Relaxed structures from a DFT study of these cases:
- the reaction Ti(acac)2* + F* + Hacac(g) → Ti(acac)3* + HF(g) at a top Ti atom (originally bonded to 4 O and 2 F) on fluorinated anatase TiO2(101), with 10.3 F per nm²
- the reaction Ti(acac)3* + F* → Ti vacancy + TiF(acac)3(g) at a top Ti atom (originally bonded to 4 O and 2 F) on fluorinated anatase TiO2(101), with 10.3 F per nm²
- the reaction Ti* + 4 F* → Ti vacancy + TiF4(g) at a top Ti atom (originally bonded to 4 O and 2 F) on fluorinated anatase TiO2(101), with 10.3 F per nm²
- the reaction Ti* + 4 F* + 3 Hacac(g) → Ti vacancy + TiF(acac)3(g) + 3 HF(g) at a top Ti atom (originally bonded to 4 O and 2 F) on fluorinated anatase TiO2(101), with 10.3 F per nm²
- the reaction Ti(acac)2* + F* + Sn(acac)2(g) → Ti(acac)3* + SnF(acac)(g) at a top Ti atom (originally bonded to 4 O and 2 F) on fluorinated anatase TiO2(101), with 10.3 F per nm²
- the reaction Ti* + 4 F* + 3 Sn(acac)2(g) → Ti vacancy + TiF(acac)3(g) + 3 SnF(acac)(g) at a top Ti atom (originally bonded to 4 O and 2 F) on fluorinated anatase TiO2(101), with 10.3 F per nm²
- a top Ti atom (originally bonded to 4 O and 2 F) carrying 2 acac (the surface has 2 F fewer) on fluorinated anatase TiO2(101), with 10.3 F per nm²
- a top Ti atom (originally bonded to 4 O and 2 F) carrying 3 acac (the surface has 3 F fewer) on fluorinated anatase TiO2(101), with 10.3 F per nm²

They can include metastable forms and reference structures, such as a clean host or a free molecule. Learned potentials proposed many of the starting structures, and made any amorphous part.

A slab (C15F21H21O90Ti48), relaxed in r2SCAN+rVV10 with the first 42 atoms held:
195
Lattice="11.3252 0 0 0 10.2475 0 0 0 35" pbc="T T F"
F 3.767 3.546 6.002
F 7.538 3.544 6.002
F 11.314 3.545 6
F 1.879 8.669 6.002
F 5.65 8.667 6.001
F 9.429 8.669 6.001
F 3.764 1.224 7.089
F 7.542 1.224 7.09
F 11.317 1.224 7.089
F 1.877 6.347 7.089
F 5.652 6.347 7.089
F 9.429 6.348 7.089
Ti 3.766 3.128 7.697
Ti 7.542 3.128 7.697
Ti 11.317 3.127 7.695
Ti 1.878 8.25 7.697
Ti 5.652 8.25 7.696
Ti 9.428 8.251 7.696
O 1.878 3.411 7.979
O 5.653 3.412 7.981
O 9.428 3.411 7.98
O 3.765 8.535 7.982
O 7.541 8.535 7.98
O 11.316 8.536 7.98
O 3.765 4.921 8.495
O 7.541 4.921 8.493
O 11.316 4.92 8.493
O 1.878 10.044 8.495
O 5.653 10.044 8.493
O 9.428 10.045 8.494
Ti 3.766 0.142 8.724
Ti 7.541 0.141 8.724
Ti 11.317 0.142 8.724
Ti 1.879 5.265 8.725
Ti 5.654 5.265 8.725
Ti 9.43 5.266 8.725
O 3.767 1.957 9.402
O 7.542 1.957 9.403
O 11.316 1.958 9.403
O 1.879 7.081 9.402
O 5.655 7.081 9.403
O 9.43 7.081 9.403
O 1.874 4.923 10.569
O 5.656 4.927 10.564
O 9.431 4.922 10.568
O 3.767 10.048 10.567
O 7.54 10.051 10.565
O 11.317 10.05 10.57
Ti 3.767 1.682 11.265
Ti 7.546 1.683 11.268
Ti 11.309 1.683 11.264
Ti 1.879 6.799 11.266
Ti 5.658 6.798 11.265
Ti 9.423 6.794 11.271
O 1.875 2.027 11.465
O 5.652 2.023 11.465
O 9.433 2.03 11.46
O 11.317 7.149 11.465
O 3.765 7.151 11.461
O 7.542 7.15 11.467
O 3.762 3.503 12.026
O 7.546 3.507 12.03
O 11.316 3.503 12.04
O 1.878 8.627 12.025
O 5.652 8.629 12.034
O 9.431 8.626 12.028
Ti 1.877 3.853 12.218
Ti 5.654 3.852 12.224
Ti 9.429 3.868 12.232
Ti 3.766 8.978 12.209
Ti 7.542 8.993 12.219
Ti 11.314 8.975 12.208
O 3.75 0.585 12.905
O 7.56 0.604 12.901
O 11.311 0.587 12.913
O 1.88 5.71 12.91
O 5.642 5.712 12.9
O 9.436 5.705 12.907
O 1.876 3.551 14.104
O 5.655 3.551 14.076
O 9.432 3.555 14.116
O 0.003 8.672 14.094
O 3.75 8.674 14.096
O 7.551 8.707 14.08
Ti 3.769 0.295 14.771
Ti 7.549 0.301 14.787
Ti 11.306 0.299 14.772
Ti 1.878 5.402 14.777
Ti 5.663 5.393 14.77
Ti 9.419 5.396 14.805
O 5.652 0.645 14.935
O 7.537 5.76 14.941
O 1.872 0.632 14.997
O 9.435 0.654 15.004
O 3.763 5.766 14.964
O 11.321 5.757 14.968
O 3.752 2.114 15.522
O 5.647 7.235 15.541
O 9.441 7.247 15.494
O 7.551 2.125 15.563
O 11.319 2.121 15.551
O 1.871 7.233 15.559
Ti 1.878 2.46 15.745
Ti 3.773 7.578 15.708
Ti 7.54 7.594 15.718
Ti 11.31 7.576 15.702
Ti 5.651 2.444 15.767
Ti 9.431 2.498 15.785
O 1.879 4.344 16.443
O 5.639 4.316 16.399
O 11.311 9.441 16.424
O 3.798 9.463 16.436
O 7.507 9.493 16.426
O 9.433 4.385 16.467
O 7.633 7.319 17.516
O 5.603 2.105 17.569
O 1.878 2.189 17.635
O 9.482 2.227 17.644
O 3.726 7.292 17.606
O 11.261 7.269 17.646
Ti 7.546 8.972 18.226
Ti 11.294 9.177 18.246
Ti 1.873 4.051 18.276
Ti 5.736 4.109 18.256
Ti 3.77 9.128 18.252
O 7.557 4.068 18.428
Ti 9.313 4.122 18.363
O 3.734 4.347 18.532
O 11.318 4.491 18.5
O 5.672 9.418 18.539
O 1.879 9.469 18.489
O 9.408 9.481 18.497
O 5.641 5.865 18.8
O 3.758 0.693 19.039
O 11.314 0.711 19.019
O 7.538 0.77 19.006
O 1.909 5.882 19.124
Ti 5.69 1.011 19.21
Ti 9.383 1.056 19.205
Ti 3.929 6.142 19.209
Ti 1.886 1.015 19.262
Ti 0.09 6.209 19.251
O 9.42 5.815 19.552
F 5.573 2.917 19.838
F 1.816 2.932 19.927
F 9.541 2.969 19.926
F 3.784 8.01 19.94
F 0.016 8.137 19.91
F 7.631 7.921 19.961
F 1.855 0.606 21.007
F 5.675 0.674 20.983
F 9.37 0.736 20.968
O 7.095 4.936 21.043
Ti 8.339 6.415 21.016
O 4.141 5.594 21.076
O 0.23 5.956 21.213
H 1.435 8.341 21.721
O 9.394 7.856 21.818
H 7.264 2.093 21.87
C 6.672 4.105 21.922
H 2.118 4.271 21.871
H 2.575 7.034 21.881
C 4.206 4.696 21.984
H 8.622 3.203 22.09
H 4.795 8.797 22.231
C 0.558 6.506 22.305
O 6.899 7.119 22.276
C 1.688 7.475 22.337
H 11.025 9.777 22.289
C 7.593 3.013 22.367
C 5.368 4.066 22.426
O 9.234 5.422 22.432
C 2.909 4.29 22.618
C 9.123 8.85 22.582
C 6.757 8.283 22.776
C 7.827 9.155 22.989
H 2.982 3.314 23.093
C 10.296 9.625 23.083
H 5.203 3.287 23.159
C 5.362 8.657 23.156
H 1.91 7.809 23.349
H 7.495 2.842 23.441
H 2.639 5.026 23.381
H 9.99 0.342 23.482
C 9.909 5.656 23.498
C 11.189 6.184 23.493
H 7.655 10.084 23.513
H 4.898 7.835 23.705
H 5.318 9.58 23.73
H 10.77 9.041 23.879
H 0.301 6.476 24.438
H 8.98 4.307 24.843
C 9.191 5.378 24.782
H 8.227 5.893 24.769
H 9.767 5.679 25.655

A slab (C15F21H21O90Ti48), relaxed in r2SCAN+rVV10 with the first 42 atoms held:
195
Lattice="11.3252 0 0 0 10.2475 0 0 0 35" pbc="T T F"
F 3.767 3.546 6.002
F 7.538 3.544 6.002
F 11.314 3.545 6
F 1.879 8.669 6.002
F 5.65 8.667 6.001
F 9.429 8.669 6.001
F 3.764 1.224 7.089
F 7.542 1.224 7.09
F 11.317 1.224 7.089
F 1.877 6.347 7.089
F 5.652 6.347 7.089
F 9.429 6.348 7.089
Ti 3.766 3.128 7.697
Ti 7.542 3.128 7.697
Ti 11.317 3.127 7.695
Ti 1.878 8.25 7.697
Ti 5.652 8.25 7.696
Ti 9.428 8.251 7.696
O 1.878 3.411 7.979
O 5.653 3.412 7.981
O 9.428 3.411 7.98
O 3.765 8.535 7.982
O 7.541 8.535 7.98
O 11.316 8.536 7.98
O 3.765 4.921 8.495
O 7.541 4.921 8.493
O 11.316 4.92 8.493
O 1.878 10.044 8.495
O 5.653 10.044 8.493
O 9.428 10.045 8.494
Ti 3.766 0.142 8.724
Ti 7.541 0.141 8.724
Ti 11.317 0.142 8.724
Ti 1.879 5.265 8.725
Ti 5.654 5.265 8.725
Ti 9.43 5.266 8.725
O 3.767 1.957 9.402
O 7.542 1.957 9.403
O 11.316 1.958 9.403
O 1.879 7.081 9.402
O 5.655 7.081 9.403
O 9.43 7.081 9.403
O 1.878 4.926 10.568
O 5.655 4.925 10.564
O 9.428 4.925 10.568
O 3.766 10.046 10.566
O 7.542 10.047 10.564
O 11.315 10.047 10.569
Ti 3.765 1.678 11.267
Ti 7.545 1.683 11.265
Ti 11.314 1.676 11.265
Ti 1.875 6.794 11.267
Ti 5.654 6.815 11.277
Ti 9.43 6.792 11.271
O 1.879 2.024 11.463
O 5.653 2.03 11.459
O 9.431 2.025 11.464
O 3.763 7.149 11.462
O 11.316 7.147 11.467
O 7.544 7.151 11.466
O 3.767 3.505 12.025
O 7.542 3.507 12.03
O 11.316 3.504 12.025
O 1.876 8.625 12.031
O 5.652 8.628 12.031
O 9.431 8.626 12.036
Ti 1.876 3.852 12.225
Ti 5.653 3.874 12.179
Ti 9.433 3.861 12.231
Ti 3.758 8.981 12.213
Ti 7.548 8.985 12.216
Ti 11.316 8.981 12.224
O 3.758 0.581 12.904
O 7.545 0.596 12.893
O 11.323 0.584 12.909
O 1.875 5.706 12.915
O 5.648 5.714 12.903
O 9.433 5.704 12.913
O 1.871 3.54 14.089
O 9.442 3.545 14.1
O 5.651 3.561 14.07
O 3.761 8.668 14.095
O 7.541 8.698 14.092
O 11.321 8.675 14.105
Ti 3.765 0.278 14.779
Ti 7.553 0.298 14.766
Ti 11.31 0.283 14.781
Ti 1.872 5.384 14.787
Ti 5.661 5.432 14.801
Ti 9.424 5.388 14.803
O 5.656 0.646 14.936
O 9.433 0.65 14.947
O 1.877 0.616 14.978
O 3.76 5.76 14.978
O 7.543 5.775 14.957
O 11.315 5.754 14.989
O 3.765 2.117 15.496
O 7.541 2.129 15.531
O 5.651 7.243 15.534
O 9.432 7.237 15.537
O 11.321 2.109 15.555
Ti 5.658 2.499 15.622
O 1.873 7.228 15.559
Ti 3.751 7.582 15.726
Ti 7.552 7.6 15.741
Ti 11.311 7.579 15.746
Ti 1.884 2.438 15.758
Ti 9.437 2.469 15.772
O 1.873 4.295 16.421
O 5.672 4.33 16.417
O 9.4 4.319 16.44
O 3.762 9.461 16.439
O 7.568 9.519 16.431
O 11.289 9.464 16.452
O 5.594 2.07 17.519
O 1.925 2.104 17.619
O 9.444 2.055 17.609
O 3.78 7.289 17.61
O 11.294 7.301 17.618
O 7.548 7.354 17.577
Ti 7.549 9.012 18.213
Ti 1.862 4.026 18.278
Ti 5.742 4.164 18.318
Ti 9.305 4.169 18.345
Ti 3.784 9.095 18.274
Ti 11.301 9.126 18.282
O 5.671 9.499 18.404
O 7.516 3.934 18.502
O 3.747 4.278 18.511
O 11.324 4.293 18.51
O 1.892 9.478 18.482
O 9.398 9.475 18.548
O 1.87 5.834 18.929
Ti 5.663 1.104 18.969
O 9.468 5.818 19.046
O 11.322 0.694 19.095
O 5.602 5.789 19.066
O 3.815 0.651 19.205
O 7.517 0.771 19.233
Ti 9.373 1.084 19.188
Ti 3.785 6.071 19.249
Ti 1.877 1 19.265
Ti 11.273 6.086 19.266
F 5.574 2.794 19.941
F 1.867 2.894 19.927
F 9.5 2.953 19.91
F 0.022 8.033 19.928
F 3.801 8.019 19.922
F 7.28 8.268 20.129
F 1.879 0.593 21.031
F 3.613 5.647 20.985
F 0.061 5.669 21.016
O 9.569 0.695 21.143
H 7.458 3.567 21.215
H 11.249 2.683 21.426
H 3.947 0.764 21.951
C 10.451 0.786 22.048
H 5.186 2.004 21.968
Ti 7.316 8.131 21.99
O 9.144 8.501 22.015
O 6.4 9.919 22.022
O 7.657 6.24 22.052
C 7.693 3.902 22.231
C 11.092 2.105 22.334
H 8.772 4.033 22.272
C 7.013 5.202 22.46
O 5.494 7.557 22.479
C 4.718 1.228 22.578
H 10.985 6.742 22.788
C 10.187 8.685 22.758
C 10.809 9.913 22.831
H 0.708 1.98 22.863
H 7.355 3.134 22.928
H 3.035 7.198 22.895
C 5.709 0.19 22.966
H 10.404 2.676 22.966
C 5.753 5.294 23.039
C 5.024 6.485 22.992
H 4.236 1.681 23.443
H 5.269 4.395 23.391
C 10.673 7.499 23.514
H 0.331 10.014 23.493
C 3.649 6.592 23.56
H 3.189 5.617 23.699
O 7.486 8.411 23.969
H 9.85 7.078 24.095
H 0.182 7.751 24.165
C 5.854 10.071 24.312
H 3.719 7.106 24.525
C 6.772 9.123 24.752
H 5.273 0.358 25.049
C 6.995 8.886 26.214
H 6.805 7.835 26.44
H 8.044 9.078 26.449
H 6.362 9.515 26.835

A molecule (C15FH21O6Ti), relaxed in r2SCAN+rVV10:
44
C15FH21O6Ti
Ti -1.014 0.286 0.536
F -2.553 0.721 1.352
O -1.827 1.623 -0.756
C -1.354 2.33 -1.699
C -2.373 2.927 -2.622
C 0.005 2.581 -1.882
C 0.955 2.104 -0.977
C 2.403 2.469 -1.132
O 0.681 1.368 0.017
H -1.922 3.56 -3.383
H -3.09 3.506 -2.037
H -2.932 2.12 -3.1
H 0.32 3.215 -2.696
H 2.98 1.558 -1.304
H 2.767 2.904 -0.2
H 2.572 3.163 -1.953
O -0.369 1.073 2.293
C 0.721 0.993 2.94
C 0.895 2.012 4.026
C 1.698 0.027 2.707
C 1.507 -0.979 1.759
C 2.522 -2.072 1.594
O 0.492 -1.059 1.004
H 0.034 1.975 4.695
H 0.906 3.007 3.577
H 1.811 1.859 4.593
H 2.586 0.014 3.322
H 2.031 -3.04 1.708
H 3.341 -1.991 2.306
H 2.919 -2.036 0.578
O -1.968 -1.504 0.657
C -1.828 -2.613 0.057
C -2.514 -3.78 0.7
C -1.118 -2.773 -1.132
C -0.552 -1.678 -1.787
C 0.115 -1.851 -3.121
O -0.573 -0.494 -1.336
H -2.41 -4.694 0.12
H -3.571 -3.546 0.834
H -2.095 -3.93 1.697
H -1.069 -3.749 -1.592
H 1.162 -1.553 -3.033
H -0.346 -1.177 -3.845
H 0.058 -2.874 -3.486

A molecule (C15FH21O6Ti), relaxed in r2SCAN+rVV10:
44
C15FH21O6Ti
Ti -1.036 -0.844 -0.463
F -2.373 -2.02 -0.256
O -2.115 0.395 -1.494
C -1.928 1.607 -1.893
C -3.143 2.28 -2.445
C -0.708 2.251 -1.83
C 0.464 1.611 -1.38
C 1.754 2.358 -1.335
O 0.49 0.404 -1.003
H -2.932 3.289 -2.79
H -3.915 2.311 -1.674
H -3.541 1.684 -3.268
H -0.642 3.275 -2.167
H 1.758 3.219 -2.001
H 2.582 1.69 -1.565
H 1.871 2.707 -0.305
O -1.229 0.061 1.146
C -1.105 -0.01 2.446
C -1.763 -1.199 3.071
C -0.447 0.932 3.181
C 0.237 2.102 2.661
C 0.829 3.019 3.715
O 0.358 2.373 1.471
H -1.687 -1.185 4.156
H -1.295 -2.106 2.681
H -2.813 -1.236 2.774
H -0.442 0.794 4.255
H 1.527 2.47 4.351
H 0.041 3.402 4.368
H 1.341 3.85 3.236
O 0.4 -1.895 0.474
C 1.408 -2.535 0.028
C 2.397 -2.977 1.061
C 1.604 -2.838 -1.32
C 0.655 -2.529 -2.298
C 0.841 -2.978 -3.714
O -0.413 -1.884 -2.058
H 3.22 -3.545 0.634
H 1.885 -3.58 1.812
H 2.787 -2.095 1.573
H 2.483 -3.395 -1.605
H 1.759 -3.545 -3.851
H 0.85 -2.102 -4.366
H -0.015 -3.586 -4.011
